Relaxed surfaces of SrSe2Br10Bi4Ca12 (I4/mmm)

Miller indices refer to the conventional cell with roughly a = 12.3 Å, c = 12.3 Å. A slab's termination, or an adsorbate's site, needn't be the most stable one. Unless it was free, the lattice is the bulk crystal's, which may come from another functional.

A (100) slab (8 Bi, 20 Br, 24 Ca, 4 Se and 2 Sr atoms), relaxed in r2SCAN with the first 29 atoms held:
58
Lattice="12.3284 0 0 0 12.4526 0 0 0 24.7379" pbc="T T F"
Ca 0 3.178 10.69
Ca 2.994 6.226 10.694
Ca 9.334 6.226 10.694
Ca 0 9.275 10.69
Br 0 0 10.794
Br 6.164 0 10.754
Bi 3.082 3.113 10.782
Bi 9.246 3.113 10.782
Br 0 6.226 10.81
Br 6.164 6.226 10.771
Bi 3.082 9.339 10.782
Bi 9.246 9.339 10.782
Ca 3.17 0 10.87
Ca 9.158 0 10.87
Ca 6.164 3.048 10.874
Ca 6.164 9.404 10.874
Br 3.054 0 13.864
Br 9.274 0 13.864
Ca 3.174 3.048 13.864
Ca 9.155 3.048 13.864
Br 0 3.113 13.864
Se 6.164 3.216 13.864
Br 3.071 6.226 13.864
Sr 6.164 6.226 13.864
Br 9.258 6.226 13.864
Se 6.164 9.237 13.864
Br 0 9.339 13.864
Ca 3.174 9.404 13.864
Ca 9.155 9.404 13.864
Sr 0 0 7.73
Br 3.058 0 7.731
Br 9.27 0 7.731
Se 0 2.987 7.692
Br 3.082 6.226 7.741
Br 9.246 6.226 7.741
Se 0 9.466 7.692
Br 6.164 3.125 7.812
Ca 2.942 3.242 7.779
Ca 9.386 3.242 7.779
Ca 2.942 9.211 7.779
Ca 9.386 9.211 7.779
Br 6.164 9.327 7.812
Ca 6.164 2.993 16.709
Ca 0 3.071 16.741
Ca 0 9.381 16.741
Ca 6.164 9.459 16.709
Ca 3.062 0 16.821
Ca 9.267 0 16.821
Br 0 0 16.902
Br 0 6.226 16.891
Ca 2.971 6.226 16.893
Br 6.164 6.226 16.926
Ca 9.357 6.226 16.893
Br 6.164 0 16.968
Bi 3.076 3.118 17.137
Bi 9.252 3.118 17.137
Bi 3.076 9.334 17.137
Bi 9.252 9.334 17.137

A (110) slab (8 Bi, 20 Br, 24 Ca, 4 Se and 2 Sr atoms), relaxed in r2SCAN:
58
Lattice="10.7127 0 0 -3.4752 10.1333 0 0 0 32.835" pbc="T T F"
Bi 5.425 7.793 7.466
Br -1.408 4.961 7.876
Ca 3.779 5.447 7.93
Br 5.208 3.403 9.439
Ca 7.385 6.47 9.457
Br -1.518 8.927 9.927
Br 8.864 1.374 10.022
Ca -0.111 3.823 10.048
Br 1.844 6.139 9.974
Ca 3.985 8.659 10.023
Ca 3.45 1.277 10.197
Se 1.677 2.471 11.981
Ca 7.015 2.636 11.973
Bi 1.932 10.084 12.005
Sr 7.207 10.087 12.027
Bi 8.82 5.165 12.055
Ca 0.155 7.513 12.052
Se 5.512 7.656 12.191
Ca 3.591 1.306 14.188
Br 8.919 1.279 14.239
Br 5.345 3.774 14.228
Ca 0.002 3.853 14.16
Ca 7.051 6.33 14.238
Ca 3.681 8.768 14.193
Br 1.776 6.348 14.273
Br -1.703 8.894 14.266
Bi 1.755 2.536 16.33
Ca 3.57 5.066 16.302
Br 5.32 0.006 16.385
Ca 10.664 0 16.533
Br 8.939 5.073 16.45
Bi 5.374 7.602 16.505
Ca 3.432 1.264 18.597
Br 8.87 1.281 18.562
Ca 0.063 3.702 18.642
Br 5.391 3.827 18.569
Br 1.825 6.346 18.596
Ca 7.21 6.373 18.647
Br -1.749 8.841 18.607
Ca 3.621 8.919 18.675
Se 1.894 2.59 20.644
Bi 5.201 0.098 20.78
Ca 7.249 2.447 20.783
Bi -1.687 5.017 20.83
Sr 3.589 5.021 20.808
Se 5.296 7.538 20.854
Ca -0.079 7.702 20.862
Ca 7.069 6.343 22.638
Ca 0.366 3.593 22.812
Br 1.77 6.44 22.813
Ca 3.508 8.889 22.787
Br 8.937 1.072 22.861
Br 5.576 3.86 22.908
Ca 3.767 1.403 23.378
Br -1.886 8.47 23.396
Ca 0.16 0.38 24.905
Br 2.211 10.028 24.959
Bi 1.807 2.727 25.369

A (001) slab (8 Bi, 20 Br, 24 Ca, 4 Se and 2 Sr atoms), relaxed in r2SCAN with the first 29 atoms held:
58
Lattice="12.3284 0 0 0 12.3284 0 0 0 24.8418" pbc="T T F"
Se 0 0 10.711
Ca 6.164 3.174 10.748
Ca 3.174 6.164 10.748
Ca 9.155 6.164 10.748
Ca 6.164 9.155 10.748
Br 6.164 0 10.813
Bi 3.082 3.082 10.813
Bi 9.246 3.082 10.813
Br 0 6.164 10.813
Bi 3.082 9.246 10.813
Bi 9.246 9.246 10.813
Ca 2.99 0 10.878
Ca 9.338 0 10.878
Ca 0 2.99 10.878
Se 6.164 6.164 10.916
Ca 0 9.338 10.878
Br 3.11 0 13.926
Br 9.219 0 13.926
Ca 2.994 2.994 13.926
Ca 9.334 2.994 13.926
Br 0 3.11 13.926
Br 6.164 3.071 13.926
Br 3.071 6.164 13.926
Sr 6.164 6.164 13.926
Br 9.258 6.164 13.926
Br 0 9.219 13.926
Ca 2.994 9.334 13.926
Br 6.164 9.258 13.926
Ca 9.334 9.334 13.926
Br 3.016 0 7.486
Br 9.312 0 7.486
Br 0 3.016 7.486
Br 0 9.312 7.486
Br 6.164 3.061 7.634
Br 3.061 6.164 7.634
Br 9.268 6.164 7.634
Br 6.164 9.268 7.634
Sr 0 0 7.81
Ca 3.224 3.224 7.837
Ca 9.104 3.224 7.837
Ca 3.224 9.104 7.837
Ca 9.104 9.104 7.837
Se 6.164 6.164 16.918
Ca 2.878 0 16.994
Ca 9.45 0 16.994
Ca 0 2.878 16.994
Ca 6.164 3.146 17.02
Ca 3.146 6.164 17.02
Ca 9.182 6.164 17.02
Ca 6.164 9.182 17.02
Ca 0 9.45 16.994
Br 6.164 0 17.142
Bi 3.089 3.089 17.054
Bi 9.239 3.089 17.054
Br 0 6.164 17.142
Bi 3.089 9.239 17.054
Bi 9.239 9.239 17.054
Se 0 0 17.195

A (301) slab (12 Bi, 30 Br, 36 Ca, 6 Se and 3 Sr atoms), relaxed in r2SCAN with the first 36 atoms held:
87
Lattice="12.3284 0 0 6.1642 19.6697 0 0 0 29.1053" pbc="T T F"
Ca 12.328 13.906 12.532
Br 3.071 3.981 12.598
Sr 6.164 3.981 12.598
Br 9.258 3.981 12.598
Bi 9.246 13.816 12.598
Bi 15.411 13.816 12.598
Ca 6.164 13.725 12.665
Se 6.164 6.84 13.542
Ca 9.334 16.8 13.491
Ca 15.323 16.8 13.491
Br 12.328 6.937 13.574
Ca 3.174 6.999 13.594
Ca 9.155 6.999 13.594
Br 6.164 16.776 13.563
Br 12.328 16.763 13.6
Ca 6.164 0.026 14.442
Bi 3.082 0.059 14.55
Bi 9.246 0.059 14.55
Br 9.274 9.893 14.55
Br 15.383 9.893 14.55
Ca 12.328 0.092 14.657
Br 6.164 3.011 15.536
Br 12.328 3.024 15.499
Ca 9.155 12.788 15.505
Br 12.328 12.85 15.525
Ca 15.502 12.788 15.505
Ca 2.994 2.987 15.609
Ca 9.334 2.987 15.609
Se 6.164 12.947 15.557
Ca 6.164 6.062 16.434
Bi 3.082 5.971 16.501
Bi 9.246 5.971 16.501
Sr 6.164 15.806 16.501
Br 9.258 15.806 16.501
Br 15.399 15.806 16.501
Ca 12.328 5.881 16.568
Br 6.164 9.039 7.772
Se 12.328 9.196 7.772
Ca 2.973 9.21 7.973
Ca 9.356 9.21 7.973
Br 9.258 12.04 8.712
Br 15.399 12.04 8.712
Sr 12.328 12.006 8.766
Se 12.328 14.811 9.673
Br 6.164 14.82 9.804
Ca 9.375 15.021 9.834
Ca 15.282 15.021 9.834
Bi 3.092 7.823 10.586
Bi 9.237 7.823 10.586
Ca 12.328 8.058 10.634
Br 9.22 17.791 10.71
Br 15.437 17.791 10.71
Ca 6.164 8.141 10.842
Ca 3.206 0.994 11.693
Ca 9.123 0.994 11.693
Br 12.328 1.004 11.748
Se 6.164 1.156 11.672
Ca 9.168 10.799 11.731
Ca 15.489 10.799 11.731
Br 6.164 10.941 11.653
Br 12.328 10.934 11.664
Ca 3.059 8.942 17.323
Ca 9.27 8.942 17.323
Se 6.164 18.656 17.414
Br 12.328 18.688 17.389
Ca 9.146 18.761 17.525
Ca 15.51 18.761 17.525
Br 6.164 8.866 17.566
Br 12.328 8.859 17.554
Ca 6.164 11.795 18.161
Ca 12.328 11.83 18.215
Br 3.124 1.901 18.42
Br 9.205 1.901 18.42
Bi 9.252 11.779 18.636
Bi 15.405 11.779 18.636
Ca 9.359 14.77 19.326
Br 12.328 14.823 19.346
Ca 15.298 14.77 19.326
Br 6.164 14.825 19.402
Ca 12.328 17.832 20.147
Ca 6.164 17.943 20.184
Bi 9.252 17.59 20.623
Bi 15.405 17.59 20.623
Ca 3.103 0.88 21.006
Ca 9.226 0.88 21.006
Br 6.164 0.957 21.352
Br 12.328 1.013 21.397
